Relaxed structures from a DFT study of one Pd atom on free-standing graphene with a trivacancy

They can include metastable forms and reference structures, such as a clean host or a free molecule. Learned potentials proposed many of the starting structures, and made any amorphous part.

A slab (C69Pd), relaxed in r2SCAN+rVV10:
70
Lattice="14.7285 0 0 -7.3642 12.7552 0 0 0 14" pbc="T T F"
C 4.842 0.149 0.035
C 7.361 0.143 0.037
C 9.88 0.149 0.036
C 2.316 0.186 0.033
C 12.406 0.185 0.034
C -0.003 1.646 0.03
C 2.409 1.582 0.027
C 4.877 1.557 0.029
C 7.361 1.555 0.032
C 9.846 1.557 0.034
C 12.313 1.583 0.033
C -1.206 2.339 0.03
C 1.2 2.339 0.025
C 3.654 2.27 0.023
C 6.124 2.253 0.026
C 8.599 2.253 0.03
C 11.068 2.27 0.032
C -1.22 3.745 0.026
C 1.214 3.746 0.02
C 3.662 3.689 0.016
C 6.126 3.662 0.018
C 8.596 3.662 0.024
C 11.06 3.689 0.028
C -2.455 4.428 0.027
C 2.449 4.428 0.015
C 4.893 4.374 0.013
C 7.361 4.358 0.017
C 9.829 4.374 0.025
C -0.003 4.456 0.021
C -2.459 5.84 0.026
C 2.453 5.84 0.013
C 4.895 5.785 0.009
C 7.361 5.768 0.013
C 9.828 5.784 0.022
C -0.003 5.868 0.021
C -3.69 6.527 0.025
C 3.684 6.527 0.011
C 6.125 6.463 0.009
C 8.598 6.463 0.016
C -1.234 6.564 0.025
C 1.228 6.564 0.018
C -3.7 7.947 0.027
C 3.694 7.947 0.014
C 6.126 7.865 0.011
C 8.598 7.865 0.017
C -1.239 7.98 0.029
C 1.234 7.98 0.022
C 7.361 8.506 0.014
C -4.936 8.631 0.025
C 4.93 8.631 0.015
C -2.48 8.675 0.032
C -0.003 8.684 0.029
C 2.475 8.675 0.021
C 7.361 9.887 0.022
C -4.971 10.064 0.031
C -2.499 10.099 0.036
C -0.003 10.101 0.034
C 2.494 10.098 0.029
C 4.966 10.065 0.023
C 6.221 10.678 0.027
C 8.503 10.678 0.031
C -3.742 10.792 0.036
C -1.249 10.797 0.037
C 1.243 10.797 0.034
C 3.736 10.792 0.029
C -3.805 12.22 0.036
C -1.261 12.204 0.038
C 1.255 12.205 0.037
C 3.799 12.22 0.034
Pd 7.361 12.399 0.034

A slab (C69Pd), relaxed in r2SCAN+rVV10:
70
Lattice="14.7285 0 0 -7.3642 12.7552 0 0 0 14" pbc="T T F"
C 4.835 0.145 6.963
C 7.354 0.139 6.962
C 9.874 0.145 6.968
C 2.309 0.182 6.968
C 12.4 0.181 6.973
C -0.009 1.642 6.96
C 2.402 1.578 6.958
C 4.87 1.553 6.959
C 7.354 1.551 6.966
C 9.839 1.553 6.973
C 12.306 1.579 6.972
C 6.117 2.249 6.964
C 8.592 2.249 6.975
C -1.213 2.334 6.967
C 1.194 2.335 6.957
C 3.647 2.266 6.957
C 11.062 2.266 6.977
C -1.227 3.741 6.972
C 1.208 3.742 6.96
C 3.656 3.685 6.961
C 6.12 3.658 6.975
C 8.59 3.658 6.989
C 11.053 3.685 6.985
C -2.462 4.424 6.984
C 2.443 4.424 6.961
C 4.887 4.37 6.973
C 7.355 4.354 6.992
C 9.823 4.37 6.996
C -0.01 4.452 6.967
C -2.465 5.836 6.993
C 2.446 5.836 6.968
C 4.888 5.781 6.986
C 7.354 5.764 7.012
C 9.822 5.78 7.011
C -0.01 5.864 6.973
C -3.697 6.523 7.008
C 3.678 6.523 6.98
C 6.119 6.459 7.009
C 8.591 6.459 7.024
C -1.24 6.56 6.984
C 1.221 6.56 6.97
C -3.707 7.943 7.012
C 3.688 7.943 6.988
C 6.119 7.861 7.025
C 8.591 7.861 7.037
C -1.246 7.976 6.984
C 1.227 7.976 6.973
C 7.355 8.501 7.043
C -4.943 8.627 7.027
C 4.924 8.627 7.008
C -2.487 8.671 6.995
C -0.009 8.68 6.975
C 2.468 8.671 6.978
C 7.355 9.883 7.039
C -4.978 10.06 7.016
C -2.506 10.095 6.985
C -0.01 10.097 6.971
C 2.487 10.094 6.975
C 4.959 10.061 7.002
C 6.214 10.674 7.016
C 8.496 10.674 7.023
C -3.748 10.788 6.99
C -1.255 10.793 6.971
C 1.236 10.793 6.968
C 3.729 10.788 6.981
C -3.812 12.216 6.972
C -1.267 12.2 6.964
C 1.248 12.201 6.965
C 3.792 12.215 6.973
Pd 7.354 12.395 6.983

A slab (C69Pd), relaxed in r2SCAN+rVV10:
70
Lattice="14.7285 0 0 -7.3642 12.7552 0 0 0 14" pbc="T T F"
C 8.598 7.861 6.949
C 7.362 8.501 6.944
C 4.843 0.144 7.033
C 7.362 0.139 7.032
C 9.881 0.145 7.031
C 2.317 0.181 7.036
C 12.407 0.181 7.033
C 2.409 1.577 7.048
C 4.877 1.553 7.038
C 7.361 1.55 7.031
C 9.846 1.552 7.031
C 12.313 1.578 7.04
C 6.124 2.249 7.03
C 8.599 2.249 7.025
C -1.206 2.334 7.049
C 3.654 2.265 7.043
C 11.069 2.265 7.032
C -1.22 3.741 7.04
C 1.215 3.741 7.048
C 3.663 3.684 7.034
C 6.127 3.657 7.015
C 8.597 3.658 7.008
C 11.06 3.684 7.02
C -2.455 4.423 7.022
C 2.45 4.423 7.035
C 4.893 4.37 7.015
C 7.362 4.353 6.998
C 9.83 4.37 7.002
C -0.002 4.451 7.04
C -2.458 5.836 7.005
C 2.453 5.835 7.019
C 4.895 5.78 6.995
C 7.362 5.763 6.973
C 9.829 5.78 6.981
C -0.003 5.864 7.024
C -3.69 6.522 6.984
C 3.685 6.522 7
C 6.126 6.458 6.971
C 8.598 6.458 6.963
C -1.233 6.559 7.01
C 1.228 6.559 7.018
C -3.7 7.943 6.977
C 3.695 7.942 6.99
C 6.126 7.86 6.957
C -1.239 7.975 7.003
C 1.234 7.975 7.01
C -4.936 8.627 6.962
C 4.931 8.626 6.973
C -2.48 8.67 6.993
C -0.002 8.68 7.009
C 2.475 8.671 7.003
C 7.362 9.882 6.952
C -4.971 10.06 6.976
C -2.499 10.094 7.003
C -0.002 10.096 7.014
C 2.494 10.094 7.009
C 4.966 10.06 6.984
C 6.221 10.673 6.976
C 8.503 10.674 6.972
C -3.741 10.787 7.002
C -1.248 10.792 7.017
C 1.244 10.792 7.019
C 3.737 10.787 7.008
C -3.805 12.215 7.025
C -1.26 12.2 7.028
C 1.256 12.2 7.028
C 3.8 12.215 7.025
Pd 7.359 12.394 7.022
C -0.002 1.641 7.056
C 1.201 2.334 7.055
